Relaxed surfaces of Li2Si6O13 (P21/c)

Miller indices refer to the conventional cell with roughly a = 17.7 Å, b = 6.4 Å, c = 4.9 Å, beta = 99.2°. A slab's termination, or an adsorbate's site, needn't be the most stable one. Unless it was free, the lattice is the bulk crystal's, which may come from another functional.

A (011) slab (12 Li, 78 O and 36 Si atoms), relaxed in r2SCAN with the first 42 atoms held:
126
Lattice="7.8924 0 0 1.9711 17.8494 0 0 0 26.286" pbc="T T F"
O 3.687 10.911 11.64
O 6.631 1.734 11.653
O 7.806 13.581 11.843
O 2.798 4.623 11.935
Li 4.964 8.279 11.896
Si 5.305 11.176 11.866
Si 9.399 13.82 12.004
O 6.872 7.298 12.103
O 3.954 16.471 12.11
O 1.227 10.146 12.226
Si 5.561 16.55 12.28
O 5.402 12.717 12.379
Li 2.092 8.16 12.736
Si 2.435 11.058 12.708
O 1.695 15.266 12.686
O 5.925 10.063 12.814
O 2.128 12.643 12.906
Si 6.574 13.696 12.881
O 6.07 15.218 13.021
O 0 0 13.143
O 3.946 0 13.143
Si 2.708 16.429 13.135
Si 7.155 1.42 13.151
O 3.793 2.631 13.265
Si 3.289 4.153 13.405
O 7.735 5.207 13.38
O 3.939 7.786 13.472
O 8.168 2.584 13.6
Si 7.428 6.792 13.578
Li 7.771 9.689 13.55
O 4.462 5.133 13.907
Si 4.302 1.299 14.006
O 8.636 7.703 14.06
O 5.909 1.378 14.176
O 2.992 10.552 14.183
Si 0.465 4.029 14.282
O 2.058 4.269 14.443
Si 4.558 6.673 14.42
Li 4.899 9.57 14.39
O 7.066 13.227 14.351
O 6.177 6.939 14.646
O 3.233 16.115 14.633
O 9.069 17.169 7.196
O 6.206 11.499 7.907
Li 7.977 7.364 8.07
O 2.21 14.158 8.084
O 6.492 16.648 8.156
O 6 5.711 8.28
Li 2.112 9.731 8.342
Si 8.112 17.081 8.378
O 1.844 7.893 8.509
O 3.77 10.386 8.497
Si 4.846 11.409 8.82
Li 5.333 7.4 9.025
Si 7.325 11.638 9.076
O 7.695 13.242 9.106
Si 3.429 14.191 9.149
Si 8.851 14.327 9.117
O 2.78 0.348 9.229
O 8.553 10.718 9.218
O 4.391 12.96 9.158
O 6.632 3.152 9.284
O 4.219 15.575 9.252
Si 5.413 16.694 9.311
O 6.046 0.545 9.405
Si 6.252 4.751 9.486
O 2.606 5.548 9.468
O 8.463 15.807 9.462
Si 2.094 1.67 9.643
O 7.091 7.979 9.634
Si 2.538 7.202 9.76
O 0.593 1.514 9.94
O 2.906 2.968 9.865
Si 6.845 1.766 10.038
O 5.945 11.255 10.249
O 3.941 7.679 10.332
Si 3.345 4.514 10.415
O 7.472 5.366 10.417
O 2.138 13.95 10.431
O 4.932 4.557 10.478
Li 8.51 9.418 10.53
Si 7.658 6.958 10.704
O 6.104 16.617 10.776
O 1.362 7.306 11.01
O 8.501 10.543 15.276
O 3.76 1.232 15.51
Si 2.205 10.891 15.582
Li 1.353 8.431 15.756
O 4.932 13.292 15.808
O 7.725 3.899 15.855
O 2.391 12.483 15.869
Si 6.518 13.335 15.871
O 3.919 6.595 16.037
O 5.922 10.17 15.954
Si 3.018 16.083 16.248
O 9.271 16.335 16.346
O 6.958 14.881 16.421
Si 7.325 10.647 16.526
Si 7.77 16.179 16.643
O 2.772 9.87 16.652
O 1.4 2.042 16.824
O 7.258 12.301 16.818
Si 3.612 13.098 16.8
O 3.818 17.304 16.881
Si 4.451 1.156 16.975
O 5.645 2.275 17.034
O 3.232 14.697 17.002
Si 6.435 3.658 17.137
O 5.472 4.89 17.128
O 1.31 7.132 17.068
O 7.083 17.501 17.057
Si 1.012 3.523 17.169
O 2.169 4.608 17.18
Si 2.538 6.212 17.21
Li 4.53 10.449 17.261
Si 5.017 6.44 17.466
O 6.094 7.463 17.789
O 8.019 9.956 17.777
Si 1.752 0.769 17.908
Li 7.752 8.118 17.944
O 3.863 12.138 18.006
O 3.371 1.202 18.13
O 7.654 3.692 18.202
Li 1.886 10.486 18.216
O 3.657 6.351 18.379
O 0.795 0.68 19.09

A (011) slab (20 Li, 130 O and 60 Si atoms), relaxed in r2SCAN with the first 42 atoms held:
210
Lattice="7.8924 0 0 1.9711 17.8494 0 0 0 33.8888" pbc="T T F"
O 8.546 10.374 15.441
O 3.597 1.198 15.455
O 4.772 13.044 15.644
O 7.657 4.086 15.737
Li 1.931 7.742 15.697
Si 2.272 10.64 15.668
Si 6.366 13.284 15.805
O 3.839 6.761 15.904
O 8.814 15.935 15.911
O 6.087 9.61 16.028
Si 2.528 16.013 16.081
O 2.368 12.18 16.181
Li 6.951 7.624 16.537
Si 7.294 10.521 16.509
O 6.555 14.729 16.487
O 2.892 9.527 16.615
O 6.987 12.106 16.707
Si 3.541 13.16 16.683
O 3.037 14.682 16.822
Si 7.568 15.893 16.937
O 2.884 17.313 16.944
O 6.83 17.313 16.944
Si 4.122 0.884 16.952
O 0.76 2.095 17.066
Si 8.149 3.616 17.206
O 4.702 4.67 17.182
O 0.906 7.249 17.273
O 5.135 2.047 17.402
Si 4.395 6.255 17.379
Li 4.738 9.152 17.352
O 1.429 4.596 17.708
Si 1.269 0.763 17.808
O 5.603 7.167 17.861
O 2.876 0.842 17.977
O 7.851 10.015 17.984
Si 5.324 3.493 18.084
O 6.917 3.732 18.245
Si 1.525 6.136 18.221
Li 1.866 9.034 18.192
O 4.033 12.69 18.152
O 3.143 6.402 18.448
O 8.092 15.578 18.434
O 9.03 17.359 7.182
O 6.264 11.494 7.899
O 2.191 14.181 8.023
O 6.455 16.673 8.083
O 6.063 5.863 8.29
Li 7.616 7.213 8.252
Si 8.043 17.185 8.33
Li 2.217 9.668 8.456
O 4.028 10.043 8.604
O 1.556 7.919 8.716
Si 4.933 11.261 8.832
O 2.532 0.193 9.083
Li 5.111 7.563 9.087
Si 7.396 11.707 9.058
O 4.205 12.717 9.084
O 7.701 13.323 9.072
Si 3.413 14.072 9.087
Si 8.857 14.421 9.075
O 6.6 3.24 9.229
O 8.643 10.807 9.227
O 4.326 15.374 9.165
Si 5.357 16.639 9.223
O 5.856 0.644 9.349
O 8.457 15.904 9.392
Si 1.894 1.536 9.512
Si 6.107 4.809 9.456
O 2.25 5.441 9.459
O 2.715 2.844 9.658
O 0.415 1.439 9.927
Si 2.258 7.068 9.862
O 6.851 8.031 9.907
Si 6.696 1.838 9.99
O 4.666 4.507 10.195
O 6.066 11.302 10.233
Si 3.093 4.37 10.287
O 3.697 7.463 10.405
Li 8.474 9.318 10.38
O 2.15 14.034 10.367
O 7.119 5.393 10.612
O 6.009 16.673 10.7
Si 7.415 6.954 10.931
O 1.153 7.155 11.161
O 6.432 1.857 11.599
O 3.989 10.746 11.718
O 2.637 4.351 11.84
Li 4.804 8.026 11.787
O 7.906 13.543 11.842
Si 5.521 11.261 11.876
Si 1.597 13.787 11.968
O 3.918 16.347 12.111
O 1.485 9.912 12.189
O 5.458 12.862 12.242
Si 5.513 16.569 12.224
O 6.716 7.307 12.377
Si 2.634 10.9 12.628
O 2.327 12.526 12.569
Li 2.106 8.032 12.742
O 1.737 15.173 12.748
O 7.852 0 12.887
O 6.315 10.355 12.873
Si 6.646 13.763 12.855
O 6.227 15.317 12.939
Si 7.065 1.414 13.022
O 3.788 0.068 13.051
Si 2.665 16.441 13.114
O 3.922 2.673 13.295
Si 3.253 4.138 13.322
O 7.756 5.21 13.436
Li 7.963 9.652 13.507
O 8.068 2.555 13.553
O 4.043 7.933 13.554
O 4.321 5.266 13.73
Si 7.413 6.765 13.755
Si 4.286 1.283 13.992
O 5.895 1.191 14.118
O 8.636 7.679 14.182
O 3.038 10.624 14.202
Si 0.449 3.981 14.271
Li 5.049 9.611 14.328
O 7.057 13.281 14.338
O 2.053 4.143 14.407
Si 4.562 6.72 14.435
O 3.188 16.22 14.623
O 6.169 6.814 14.83
O 5.52 9.962 19.059
O 0.609 0.556 19.266
Si 7.128 10.056 19.454
O 1.745 12.633 19.481
O 4.633 3.495 19.551
Li 6.64 7.165 19.561
Si 3.349 12.795 19.618
O 0.76 6.152 19.686
O 3.054 9.098 19.707
O 5.795 15.585 19.771
Si 7.403 15.494 19.897
Si 4.277 10.011 20.134
O 7.368 11.511 20.159
O 7.647 8.843 20.335
O 3.622 14.221 20.336
Li 3.727 7.124 20.382
O 3.933 11.567 20.453
Si 8.437 12.638 20.567
O 7.767 14.103 20.594
Si 1.132 0.335 20.775
O 7.901 16.708 20.837
O 5.463 1.459 20.949
Si 4.624 15.362 20.867
Si 5.044 3.014 21.033
O 5.375 6.421 21.016
O 3.838 16.776 21.002
O 2.06 1.603 21.141
Li 1.691 8.744 21.147
O 1.47 4.25 21.319
Si 1.163 5.876 21.26
O 4.974 9.469 21.512
O 6.231 3.914 21.646
Si 6.176 0.207 21.665
O 2.312 6.864 21.7
O 7.771 0.43 21.778
Si 2.2 2.989 21.921
O 3.784 3.233 22.047
Si 6.169 5.515 22.013
O 9.053 12.425 22.049
Li 6.885 8.75 22.102
O 7.701 6.03 22.17
O 5.258 14.919 22.29
O 2.645 9.621 22.728
Si 4.274 9.822 22.957
O 5.681 0.103 23.189
O 4.571 11.383 23.277
O 1.647 2.742 23.522
Li 3.216 7.458 23.509
O 7.992 9.313 23.484
Si 8.597 12.407 23.602
O 5.623 5.474 23.656
O 7.024 12.269 23.694
Si 4.994 14.938 23.899
O 4.839 8.745 23.982
Si 1.54 9.709 24.027
O 3.382 15.337 23.962
O 8.975 13.932 24.231
O 1.547 11.335 24.43
Si 5.583 11.968 24.433
Si 1.903 15.24 24.377
O 3.233 0.872 24.497
O 5.834 16.132 24.54
Si 6.333 0.137 24.666
O 7.364 1.403 24.724
O 3.046 5.969 24.662
O 5.09 13.536 24.66
Si 2.833 2.355 24.814
Si 0.384 2.704 24.802
O 3.988 3.453 24.817
O 7.485 4.059 24.805
Si 4.293 5.069 24.831
Li 6.578 9.213 24.802
O 9.158 16.583 24.806
Si 6.757 5.515 25.057
O 2.242 8.857 25.173
O 7.662 6.733 25.285
Li 1.58 7.109 25.433
Li 4.073 9.563 25.637
O 5.626 10.914 25.599
Si 5.618 17.441 25.558
O 5.235 0.103 25.806
O 1.606 2.596 25.866
O 5.425 5.282 25.99
O 4.631 17.267 26.707

A (011) slab (12 Li, 78 O and 36 Si atoms), relaxed in r2SCAN with the first 46 atoms held:
126
Lattice="7.8924 0 0 1.9711 17.8494 0 0 0 26.8498" pbc="T T F"
O 6.177 6.939 11.127
O 3.233 16.115 11.113
O 3.597 1.198 11.935
O 8.546 10.374 11.922
Si 2.272 10.64 12.148
O 4.772 13.044 12.125
O 7.657 4.086 12.217
Li 1.931 7.742 12.177
Si 6.366 13.284 12.286
O 3.839 6.761 12.385
O 8.814 15.935 12.392
O 6.087 9.61 12.508
Si 2.528 16.013 12.562
O 2.368 12.18 12.661
Li 6.951 7.624 13.018
Si 7.294 10.521 12.99
O 6.555 14.729 12.967
O 2.892 9.527 13.096
O 6.987 12.106 13.188
Si 3.541 13.16 13.163
O 3.037 14.682 13.303
Si 4.122 0.884 13.433
Si 7.568 15.893 13.417
O 2.884 17.313 13.425
O 6.83 17.313 13.425
O 0.76 2.095 13.547
Si 8.149 3.616 13.686
O 4.702 4.67 13.662
O 0.906 7.249 13.754
Li 4.738 9.152 13.832
O 5.135 2.047 13.882
Si 4.395 6.255 13.86
O 1.429 4.596 14.189
Si 1.269 0.763 14.288
O 5.603 7.167 14.342
O 2.876 0.842 14.458
O 7.851 10.015 14.465
Si 5.324 3.493 14.564
O 4.033 12.69 14.633
O 6.917 3.732 14.725
Si 1.525 6.136 14.701
Li 1.866 9.034 14.672
O 3.143 6.402 14.928
O 8.092 15.578 14.915
O 0.564 0.661 15.737
O 5.513 9.838 15.723
O 2.304 13.547 7.051
O 6.466 17.139 7.457
O 3.59 11.058 8.182
O 7.696 13.672 8.247
Si 9.357 13.688 8.314
O 3.974 16.16 8.467
Li 5.288 8.451 8.626
Si 5.556 16.643 8.581
O 6.93 7.622 8.729
Li 7.569 9.42 8.689
Si 5.003 11.504 8.689
O 1.406 9.756 8.794
O 5.295 13.024 8.891
O 5.913 10.316 9.121
Si 2.278 10.988 9.208
O 1.673 15.064 9.283
O 1.695 12.451 9.442
Si 6.612 13.937 9.367
Li 2.099 8.215 9.526
Si 2.794 16.144 9.523
O 2.121 17.727 9.453
O 6.147 15.45 9.596
O 3.259 0.086 9.651
O 7.462 5.136 9.752
Si 7.18 1.057 9.903
O 4.011 2.687 9.86
O 7.752 2.516 10.043
Si 7.439 6.826 9.992
O 4.011 7.974 9.994
Si 3.362 4.042 10.281
O 4.246 5.309 10.256
O 5.729 0.857 10.435
Si 4.109 1.119 10.422
O 1.851 4.062 10.624
O 0.944 7.211 10.647
Si 8.087 4.017 10.671
O 3.038 10.606 10.687
O 7.013 13.294 10.823
Si 4.576 6.836 10.923
Li 4.904 9.68 10.937
Li 6.785 7.096 15.913
Si 7.113 9.94 15.927
O 4.676 3.482 16.027
O 0.76 6.17 16.163
O 2.853 9.565 16.203
O 1.946 12.714 16.225
Si 3.602 12.76 16.179
Si 7.581 15.657 16.427
O 5.961 15.919 16.415
O 7.443 11.468 16.594
Si 8.327 12.734 16.568
O 3.938 14.26 16.807
O 7.679 8.803 16.855
Si 4.251 9.951 16.858
Si 4.51 15.719 16.947
O 7.679 14.089 16.99
O 4.228 11.64 17.098
O 8.43 16.69 17.198
Si 1.003 0.632 17.327
O 5.543 1.326 17.254
Li 1.698 8.561 17.324
O 2.103 4.326 17.408
O 3.647 16.899 17.397
Si 5.077 2.839 17.483
O 2.124 1.713 17.567
Si 1.519 5.788 17.642
O 5.777 6.461 17.729
O 6.395 3.752 17.958
O 2.391 7.021 18.056
O 4.76 9.154 18.121
Si 6.686 5.272 18.161
Li 4.121 7.356 18.161
Li 6.402 8.326 18.223
Si 6.133 0.133 18.269
O 7.716 0.616 18.383
Si 2.333 3.088 18.536
O 3.993 3.104 18.602
O 8.1 5.718 18.668
O 7.194 17.487 19.392
O 1.493 3.229 19.799

A (011) slab (20 Li, 130 O and 60 Si atoms), relaxed in r2SCAN with the first 46 atoms held:
210
Lattice="7.8924 0 0 1.9711 17.8494 0 0 0 34.4527" pbc="T T F"
O 3.143 6.402 14.928
O 8.092 15.578 14.915
O 0.564 0.661 15.737
O 5.513 9.838 15.723
Si 7.132 10.103 15.95
O 1.739 12.507 15.926
O 4.624 3.55 16.018
Li 6.79 7.206 15.979
Si 3.332 12.747 16.087
O 0.806 6.224 16.186
O 5.781 15.398 16.193
O 3.054 9.073 16.31
Si 7.387 15.477 16.363
O 7.228 11.644 16.463
Li 3.918 7.087 16.819
Si 4.261 9.984 16.791
O 3.522 14.192 16.769
O 7.751 8.99 16.897
O 3.954 11.569 16.989
Si 8.4 12.623 16.965
O 7.897 14.145 17.104
Si 1.089 0.347 17.234
Si 4.535 15.356 17.219
O 3.797 16.776 17.226
O 7.743 16.776 17.226
O 5.619 1.558 17.348
Si 5.115 3.08 17.488
O 1.669 4.134 17.464
O 5.765 6.713 17.555
Li 1.705 8.616 17.634
O 2.102 1.511 17.684
Si 1.362 5.719 17.661
O 6.288 4.059 17.99
Si 6.129 0.226 18.09
O 2.57 6.63 18.143
O 7.735 0.305 18.259
O 4.818 9.479 18.266
Si 2.291 2.956 18.365
O 8.892 12.153 18.434
O 3.884 3.196 18.527
Si 6.384 5.6 18.503
Li 6.726 8.497 18.474
O 8.003 5.865 18.73
O 5.059 15.042 18.716
O 5.424 0.125 19.538
O 2.48 9.301 19.525
O 2.518 13.286 6.803
Si 1.887 13.695 8.132
O 3.816 11.012 8.246
O 8.125 13.928 8.191
O 5.679 12.996 8.525
O 4.361 17.054 8.629
O 5.194 0.238 8.725
Li 5.306 8.425 8.749
Si 5.242 11.492 8.69
O 2.451 15.125 8.808
O 6.903 7.591 8.896
O 1.535 9.797 8.902
Li 7.686 9.342 8.994
Si 6.873 13.992 9.134
O 6.364 15.526 9.216
Si 5.896 17.052 9.198
O 9.742 17.697 9.239
O 6.086 10.341 9.305
Si 2.476 11.006 9.252
O 7.177 2.377 9.448
O 2.009 12.539 9.363
Si 2.973 16.503 9.366
Si 6.557 0.829 9.546
O 7.398 5.008 9.596
Li 2.084 8.132 9.611
O 4.022 7.841 10.043
O 4.028 2.491 10.11
O 1.624 3.556 10.083
Si 7.369 6.622 10.058
Si 3.153 3.788 10.221
Si 7.839 3.633 10.267
O 3.886 5.155 10.289
O 7.052 13.429 10.643
O 3.193 10.646 10.744
O 5.626 17.651 10.688
O 0.852 7.055 10.751
Si 4.481 6.623 10.939
Li 4.961 9.62 11.046
O 3.202 16.337 10.977
O 5.949 0.947 11.075
Si 4.348 1.177 11.088
O 6.087 6.531 11.197
O 7.665 3.656 11.89
O 8.763 10.226 12.023
O 4.844 13.079 12.098
Si 6.45 13.313 12.133
Li 1.818 7.666 12.231
Si 2.438 10.678 12.212
O 3.754 6.647 12.406
O 8.886 16.139 12.445
O 3.682 1.625 12.466
O 6.228 9.493 12.508
Si 2.619 16.16 12.46
O 2.42 12.244 12.678
Si 7.424 10.464 12.928
O 7.095 12.06 12.905
O 6.701 14.715 12.892
Li 6.965 7.58 12.985
Si 3.599 13.244 13.127
O 3.125 14.786 13.141
O 3.137 9.636 13.192
Si 7.618 15.921 13.412
O 3.097 17.415 13.366
Si 8.172 3.632 13.456
O 6.743 17.282 13.484
O 0.965 2.188 13.636
O 4.611 4.538 13.648
Si 4.212 0.887 13.825
O 1.326 4.808 13.841
Si 4.377 6.16 13.862
O 0.917 7.443 13.868
Li 4.856 9.151 13.867
O 5.389 1.886 14.261
O 5.624 7.029 14.312
Si 1.368 0.805 14.353
O 6.954 3.857 14.504
O 7.864 10.092 14.482
Si 5.388 3.471 14.596
O 4.039 12.796 14.629
Si 1.504 6.217 14.679
Li 1.933 9.102 14.655
O 2.94 0.837 14.796
O 2.684 14.866 19.657
O 1.585 2.907 19.824
Li 3.691 6.601 19.798
Si 4.12 9.486 19.774
O 6.561 11.846 19.948
Si 8.128 12.232 19.857
O 5.652 5.611 19.97
O 7.892 8.674 20.141
Si 4.256 14.898 20.1
O 8.127 13.817 20.191
Li 0.768 6.552 20.585
O 4.706 8.26 20.585
Si 1.247 9.543 20.591
O 4.297 10.895 20.611
Si 9.304 14.816 20.628
O 8.905 11.165 20.804
O 4.659 13.515 20.817
Si 5.344 12.071 20.997
O 8.743 16.27 20.969
Si 7.869 17.631 21.041
O 4.497 16.138 21.087
O 2.499 0.917 21.311
Si 2.025 2.459 21.326
O 2.487 6.067 21.261
O 6.421 3.643 21.548
Si 6.092 5.239 21.525
Li 6.551 8.123 21.467
O 6.815 0.988 21.561
O 3.204 3.459 21.775
O 7.287 6.21 21.945
O 1.869 9.056 22.047
O 1.941 14.078 21.987
Si 4.976 17.392 21.992
O 6.601 17.413 22.008
Si 3.185 5.025 22.24
Li 3.806 8.037 22.221
Si 7.066 2.39 22.32
O 0.779 2.624 22.355
O 4.753 5.477 22.43
O 5.851 12.047 22.562
O 7.429 9.172 23.256
Li 8.554 6.083 23.407
Si 9.168 14.526 23.364
O 7.566 14.756 23.378
Si 1.142 9.08 23.514
O 4.392 17.216 23.476
O 2.431 5.057 23.708
O 4.772 8.648 23.702
O 6.464 2.274 23.809
O 1.968 15.902 23.764
O 1.737 10.548 24.164
Si 2.471 11.915 24.232
Si 5.677 12.07 24.186
O 1.596 13.212 24.342
O 1.602 7.862 24.41
Si 6.146 9.081 24.395
O 3.999 12.147 24.37
Li 3.54 7.571 24.842
O 6.118 10.695 24.857
Si 6.959 14.874 24.907
O 6.338 13.326 25.005
O 3.615 3.164 25.09
O 7.43 5.362 25.148
Si 4.622 17.05 25.086
O 7.152 0.177 25.237
Si 3.148 4.697 25.201
O 5.745 15.855 25.213
Si 6.643 1.711 25.318
Si 9.591 16.5 25.255
Li 5.83 6.361 25.459
O 3.172 0.578 25.645
O 4.089 5.906 25.55
O 6.613 8.112 25.557
Li 8.21 7.278 25.704
O 8.322 15.465 25.728
Si 8.274 4.211 25.763
O 3.234 16.498 25.824
O 7.836 2.707 25.927
O 1.808 4.691 26.206
O 5.391 1.775 26.261
Si 3.736 2.008 26.321
O 3.105 2.417 27.649

A (121) slab (20 Li, 130 O and 60 Si atoms), relaxed in r2SCAN with the first 95 atoms held:
210
Lattice="11.5804 0 0 -4.7594 18.1937 0 0 0 28.1627" pbc="T T F"
O 2.344 7.518 11.336
Si 7.087 11.449 11.29
O 7.795 2.925 11.351
Si 4.386 4.488 11.385
Si -1.504 11.414 11.436
O -0.004 16.865 11.356
Si 7.344 4.464 11.483
O 6.806 13.03 11.546
O 6.591 15.688 11.48
O -0.283 7.418 11.748
O 4.892 8.134 11.658
O -2.613 16.758 11.795
O 3.571 13.719 12.017
Si 7.97 1.499 12.07
O 5.847 4.587 12.076
O 8.103 8.016 12.143
O -1.51 12.892 12.114
Si 10.948 1.468 12.197
O 0 0 12.275
O 8.331 5.302 12.437
O -1.282 10.178 12.407
Si -4.127 16.726 12.354
O 3.25 4.475 12.534
O 0.974 13.607 12.475
Si -1.149 16.695 12.481
O 9.434 1.436 12.756
O 7.104 10.776 12.803
O 1.929 10.059 12.892
O 0.015 5.163 13.004
O 0.23 2.505 13.071
Si 8.325 6.78 13.115
Si -0.523 13.729 13.068
O 6.825 1.329 13.195
O 4.477 10.676 13.214
Si 2.435 13.706 13.165
O -0.974 15.268 13.2
Si -0.266 6.745 13.261
Li 2.485 7.975 13.438
Li 8.791 9.634 13.507
O -1.036 17.883 13.546
Li 5.476 7.939 13.585
Li 0.201 9.598 13.655
Si 2.952 10.828 13.832
O 3.66 2.304 13.893
Si 0.251 3.867 13.927
O -1.791 6.897 13.878
O -4.138 16.244 13.898
Si 3.21 3.844 14.024
Si 5.942 10.793 13.977
O 2.457 15.068 14.022
O 2.671 12.409 14.088
O 0.758 7.514 14.2
O 7.163 6.797 14.29
O 4.833 16.137 14.337
Si 3.836 0.878 14.612
O 1.713 3.966 14.617
O -0.564 13.098 14.558
Si 6.814 0.847 14.739
O 3.969 7.395 14.685
O 5.936 12.271 14.655
O 2.687 17.573 14.817
O 6.164 9.557 14.949
Si 3.319 16.105 14.896
O 4.197 4.681 14.979
O -3.16 12.986 15.017
Si 6.297 16.074 15.023
O -0.884 3.854 15.076
O 5.3 0.815 15.297
O 2.97 10.155 15.345
O -2.205 9.439 15.434
O 7.461 4.543 15.546
O 7.676 1.884 15.612
Si 6.923 13.109 15.61
O 2.691 0.708 15.736
Si 4.19 6.159 15.657
Si -1.699 13.085 15.707
O 6.472 14.648 15.742
Si 7.18 6.124 15.803
O 0.343 10.055 15.756
Li -1.649 7.354 15.98
Li 4.656 9.013 16.049
Li 1.342 7.319 16.127
O 6.41 17.263 16.088
Li 7.647 8.977 16.196
O 11.106 1.684 16.435
O 5.655 6.276 16.42
Si -1.182 10.207 16.373
O 3.308 15.623 16.44
Si 7.697 3.247 16.469
Si 1.808 10.172 16.519
Si 10.656 3.223 16.566
O -1.463 11.789 16.63
O -1.677 14.447 16.564
O 8.204 6.893 16.742
O 3.028 6.176 16.832
O 7.463 13.883 5.195
Si 7.904 13.738 6.668
O -2.71 14.892 7.289
O 7.518 12.602 7.657
O -1.418 11.155 7.962
O 8.508 6.528 8.189
O 0.935 12.434 8.182
O 10.224 4.541 8.479
Li 8.34 11.193 8.539
Li -0.731 9.528 8.725
O 3.909 17.604 8.662
Si -0.597 12.193 8.785
Si -2.178 14.909 8.831
Si 8.12 7.943 8.851
Li 2.392 9.297 8.883
O 2.033 2.272 8.982
O 6.648 8.315 9.03
Si 2.217 12.363 9.099
O -1.172 13.673 9.061
O -1.295 16.258 9.116
Si 8.938 5.327 9.196
Li 5.188 9.513 9.228
O 3.773 8.215 9.252
O 1.342 17.196 9.258
O 0.64 6.448 9.439
O -2.241 8.747 9.374
O 2.776 13.772 9.482
Si -0.323 5.172 9.646
O 2.778 11.022 9.588
O 4.032 0.594 9.71
O -3.513 14.644 9.73
O 0.761 9.015 9.833
Si -0.179 17.254 9.787
Si 2.884 17.358 9.846
O 7.542 4.906 9.908
O 5.254 14.276 9.921
Si 3.269 1.951 10.068
Si 0.992 2.516 10.246
O 0.65 4.088 10.302
O 6.161 10.644 10.33
O -0.306 11.542 10.301
O 4.303 3.156 10.431
O 9.928 5.744 10.446
O 4.163 5.812 10.496
O -0.443 1.843 10.615
Si 3.878 7.437 10.636
Si 0.897 7.617 10.566
Si 6.734 14.353 10.607
Si 3.786 14.483 10.574
O -2.95 11.332 10.684
O 3.273 15.994 10.695
O 7.718 0.345 10.983
Li 6.535 8.767 11.049
Li 1.504 10.335 11.042
Li -1.851 8.585 11.245
O 2.152 1.948 11.296
O 0.755 15.427 17.01
O 1.863 11.649 17.15
O 6.954 12.54 17.14
Si 11.279 0.244 17.177
O 9.16 3.443 17.238
Si 2.7 0.191 17.263
O 0.153 4.012 17.448
O -1.372 16.95 17.388
O 1.886 8.9 17.489
Si -0.776 15.443 17.472
O 4.395 12.467 17.606
O 6.643 3.144 17.694
O -0.598 6.627 17.652
Si 2.261 15.311 17.654
O 1.201 0.185 17.822
O 5.073 9.191 17.925
O -1.151 9.565 17.923
O 7.781 9.724 18.072
O 3.574 1.287 18.175
O 10.184 0.05 18.323
O 3.302 3.952 18.313
Li 9.085 6.643 18.334
Si 2.872 12.306 18.273
Si 5.826 12.479 18.299
Si -0.027 5.313 18.384
Si 3.001 5.637 18.415
Li 0.395 8.231 18.416
O 2.404 13.871 18.361
Si 4.063 2.665 18.725
Si 9.103 9.169 18.729
O 2.475 16.433 18.76
O 7.05 0.816 18.896
Li 5.325 7.392 18.912
Li 3.303 9.591 18.851
Si 6.227 9.669 18.915
O 1.438 5.675 18.955
O -0.891 14.981 19.031
Si 6.824 2.348 19.118
O 5.989 13.862 19.216
O 6.149 11.256 19.304
O 3.993 6.34 19.359
Si 8.868 4.395 19.534
O -1.141 4.7 19.506
O 7.975 5.651 19.49
O 2.95 11.321 19.487
O 5.302 2.676 19.716
Si 6.807 15.088 19.726
O 9.321 8.082 19.784
O 8.119 3.028 19.891
Si 2.428 17.624 19.857
O 6.47 8.581 20.029
O -3.242 14.893 19.984
O 6.13 16.431 20.029
Si 5.455 18.016 19.969
Li 7.686 7.33 20.498
Si -1.597 14.788 20.471
O 3.939 17.754 20.46
O 11.078 0.867 20.721
O 1.238 17.567 20.869
